Relaxed surfaces of Na2BaTa2O7 (I4/mmm)

Miller indices refer to the conventional cell with roughly a = 4.0 Å, c = 20.9 Å. A slab's termination, or an adsorbate's site, needn't be the most stable one. Unless it was free, the lattice is the bulk crystal's, which may come from another functional.

A (001) slab (2 Ba, 4 Na, 14 O and 4 Ta atoms), relaxed in r2SCAN:
24
Lattice="3.986 0 0 0 3.986 0 0 0 34.1722" pbc="T T F"
O 1.993 1.993 7.897
Na 0 0 7.967
Ta 1.993 1.993 9.72
O 1.993 0 9.888
O 0 1.993 9.888
Ba 0 0 11.933
O 1.993 1.993 11.932
O 1.993 0 13.959
O 0 1.993 13.959
Ta 1.993 1.993 14.126
Na 0 0 15.968
O 1.993 1.993 15.957
O 0 0 18.216
Na 1.993 1.993 18.204
Ta 0 0 20.046
O 1.993 0 20.213
O 0 1.993 20.213
O 0 0 22.24
Ba 1.993 1.993 22.239
O 1.993 0 24.284
O 0 1.993 24.284
Ta 0 0 24.453
Na 1.993 1.993 26.206
O 0 0 26.276
